Relaxed surfaces of NbHf2LaN4 (R-3m)

Miller indices refer to the conventional cell with roughly a = 3.2 Å, c = 33.2 Å. A slab's termination, or an adsorbate's site, needn't be the most stable one. Unless it was free, the lattice is the bulk crystal's, which may come from another functional.

A (01-18) slab (10 Hf, 5 La, 20 N and 5 Nb atoms), relaxed in PBEsol with the first 8 atoms held:
40
Lattice="3.2171 0 0 0 13.3097 0 0 0 25.3864" pbc="T T F"
N 0 13.264 12.443
N 0 10.212 12.629
Hf 1.609 11.796 12.576
La 1.609 1.989 12.693
Nb 1.609 8.644 12.693
Hf 1.609 5.491 12.811
N 0 7.076 12.758
N 0 4.024 12.943
N 0 3.01 7.822
Hf 1.609 1.614 8.039
La 1.609 5.174 7.978
N 0 10.197 8.046
N 0 13.234 8.05
N 0 7.186 8.238
Hf 1.609 8.671 8.347
Nb 1.609 11.668 8.324
N 1.609 1.544 10.11
Hf 0 0.058 10.304
La 0 3.582 10.356
N 1.609 8.639 10.449
Nb 0 10.262 10.36
N 1.609 11.811 10.391
Hf 0 7.006 10.476
N 1.609 5.575 10.558
N 1.609 11.713 14.829
N 1.609 8.649 14.938
Hf 0 10.281 14.91
La 0 0.396 15.03
N 1.609 5.477 14.995
Nb 0 7.026 15.027
Hf 0 3.92 15.082
N 1.609 2.434 15.277
Hf 1.609 8.616 17.039
Nb 1.609 5.619 17.062
N 0 10.102 17.148
Hf 1.609 2.364 17.347
N 0 4.054 17.336
N 0 7.091 17.34
La 1.609 12.114 17.408
N 0 0.968 17.564

A (01-15) slab (16 Hf, 8 La, 32 N and 8 Nb atoms), relaxed in PBEsol with the first 22 atoms held:
64
Lattice="6.4343 0 0 1.6086 11.9796 0 0 0 25.9132" pbc="T T F"
N 3.217 9.186 11.307
N 6.434 9.186 11.307
Nb 1.609 7.66 11.672
Nb 4.826 7.66 11.672
N 3.217 6.134 12.038
N 6.434 6.134 12.038
Hf 1.609 4.589 12.396
Hf 4.826 4.589 12.396
N 3.217 3.175 12.809
N 6.434 3.175 12.809
La 1.609 1.13 12.957
La 4.826 1.13 12.957
N 1.609 11.064 13.104
N 4.826 11.064 13.104
Hf 3.217 9.65 13.517
Hf 6.434 9.65 13.517
N 1.609 8.106 13.875
N 4.826 8.106 13.875
Nb 3.217 6.58 14.241
Nb 6.434 6.58 14.241
N 1.609 5.054 14.607
N 4.826 5.054 14.607
La 4.827 2.121 6.747
N 3.32 0.893 7.793
N 6.331 0.892 7.793
Hf 3.217 11.677 8.404
Hf 6.434 11.496 8.521
N 1.647 10.075 8.801
N 4.787 10.074 8.797
N 1.616 7.14 9.392
N 4.818 7.138 9.391
Nb 3.22 8.644 9.354
Nb 6.432 8.599 9.373
Hf 3.221 5.738 9.938
Hf 6.431 5.741 9.94
La 3.221 2.295 10.108
La 6.429 2.295 10.108
N 1.61 4.268 10.228
N 4.824 4.291 10.265
N 1.609 0.198 10.42
N 4.826 0.18 10.485
Hf 1.623 10.744 10.996
Hf 4.812 10.744 10.995
Hf 3.231 3.495 14.918
Hf 6.42 3.496 14.917
N 1.609 2.08 15.428
N 4.826 2.062 15.493
N 3.219 9.948 15.649
N 6.433 9.971 15.685
La 1.614 11.944 15.806
La 4.822 11.944 15.806
Hf 1.612 8.499 15.974
Hf 4.822 8.502 15.975
Nb 1.611 5.641 16.541
N 3.225 7.102 16.522
N 6.427 7.1 16.521
Nb 4.823 5.595 16.559
N 3.255 4.165 17.116
N 6.396 4.164 17.112
Hf 1.609 2.744 17.392
Hf 4.825 2.562 17.509
N 3.114 1.367 18.12
N 6.538 1.368 18.12
La 1.608 0.139 19.166

A (0001) slab (4 Hf, 2 La, 8 N and 2 Nb atoms), relaxed in PBEsol with the first 6 atoms held:
16
Lattice="3.2171 0 0 0 5.5723 0 0 0 26.683" pbc="T T F"
N 0 0 12.077
N 1.609 2.786 12.077
Nb 1.609 0.929 13.341
Nb 0 3.715 13.341
N 0 1.857 14.606
N 1.609 4.644 14.606
La 0 5.369 8.107
N 1.609 0.862 9.584
N 0 3.766 9.698
Hf 0 1.874 10.716
Hf 1.609 4.61 10.897
Hf 1.609 2.82 15.786
Hf 0 5.556 15.967
N 0 3.664 16.985
N 1.609 0.995 17.099
La 0 2.06 18.576

A (0 1 -1 11) slab (20 Hf, 10 La, 40 N and 10 Nb atoms), relaxed in PBEsol with the first 30 atoms held:
80
Lattice="6.4343 0 0 1.6086 15.0436 0 0 0 25.866" pbc="T T F"
N 1.609 3.359 11.065
N 4.826 3.359 11.065
Hf 3.217 4.933 11.256
Hf 6.434 4.933 11.256
N 1.609 6.403 11.351
N 4.826 6.403 11.351
La 3.217 8.375 11.91
La 6.434 8.375 11.91
N 1.609 10.348 12.47
N 4.826 10.348 12.47
Hf 3.217 11.818 12.565
Hf 6.434 11.818 12.565
N 1.609 13.392 12.756
N 4.826 13.392 12.756
Nb 3.217 14.951 12.933
Nb 6.434 14.951 12.933
N 3.217 1.467 13.11
N 6.434 1.467 13.11
Hf 1.609 3.041 13.301
Hf 4.826 3.041 13.301
N 3.217 4.511 13.396
N 6.434 4.511 13.396
La 1.609 6.483 13.956
La 4.826 6.483 13.956
N 3.217 8.456 14.515
N 6.434 8.456 14.515
Hf 1.609 9.926 14.61
Hf 4.826 9.926 14.61
N 3.217 11.5 14.801
N 6.434 11.5 14.801
La 6.431 12.715 7.735
N 1.537 14.234 8.376
N 4.896 14.238 8.377
Hf 1.607 0.556 8.641
N 3.186 2.166 8.568
N 6.465 2.159 8.554
Hf 4.825 0.728 8.707
Nb 1.6 3.544 9.025
Nb 4.836 3.594 9.038
N 3.214 5.145 9.026
N 6.439 5.151 9.018
Hf 1.608 6.787 9.3
Hf 4.826 6.79 9.298
N 3.217 8.192 9.302
N 6.434 8.194 9.316
La 1.618 10.211 9.764
La 4.816 10.211 9.766
N 6.434 12.249 10.261
N 3.217 12.223 10.432
Hf 1.635 13.661 10.505
Hf 4.798 13.663 10.509
N 1.605 0.227 10.709
N 4.828 0.249 10.754
Nb 3.19 1.841 10.881
Nb 6.46 1.851 10.868
Nb 1.583 13.008 14.998
Nb 4.853 13.017 14.985
N 3.214 14.61 15.112
N 6.438 14.631 15.157
Hf 3.245 1.196 15.357
Hf 6.408 1.198 15.361
N 4.826 2.635 15.434
N 1.609 2.609 15.605
La 3.227 4.648 16.1
La 6.425 4.648 16.102
N 1.608 6.665 16.55
N 4.825 6.666 16.564
Hf 3.216 8.069 16.568
Hf 6.435 8.072 16.566
N 1.604 9.708 16.848
N 4.829 9.714 16.84
Nb 3.207 11.265 16.828
Nb 6.443 11.315 16.841
Hf 3.217 14.131 17.159
Hf 6.436 14.302 17.225
N 1.578 12.699 17.312
N 4.857 12.693 17.298
N 0.072 0.624 17.49
N 3.147 0.621 17.489
La 1.612 2.144 18.131

A (01-15) slab (8 Hf, 4 La, 16 N and 4 Nb atoms), relaxed in PBEsol with the first 12 atoms held:
32
Lattice="3.2171 0 0 1.6086 11.9796 0 0 0 25.7657" pbc="T T F"
Hf 1.609 10.73 10.949
N 3.217 9.186 11.307
Nb 1.609 7.66 11.672
N 3.217 6.134 12.038
Hf 1.609 4.589 12.396
N 3.217 3.175 12.809
La 1.609 1.13 12.957
N 1.609 11.064 13.104
Hf 3.217 9.65 13.517
N 1.609 8.106 13.875
Nb 3.217 6.58 14.241
N 1.609 5.054 14.607
La 1.609 2.925 7.501
N 3.217 1.116 7.897
Hf 3.217 11.729 8.466
N 1.609 10.137 8.77
Nb 3.217 8.649 9.344
N 1.609 7.166 9.399
Hf 3.217 5.722 9.888
N 1.609 4.261 10.204
La 3.217 2.277 10.291
N 1.608 0.164 10.485
Hf 3.217 3.495 14.925
N 1.609 2.063 15.415
N 3.217 9.957 15.714
La 1.608 11.945 15.92
Hf 1.608 8.479 15.952
Nb 1.609 5.617 16.544
N 3.217 7.091 16.528
N 3.217 4.191 17.083
Hf 1.609 2.534 17.469
N 3.217 1.323 17.789
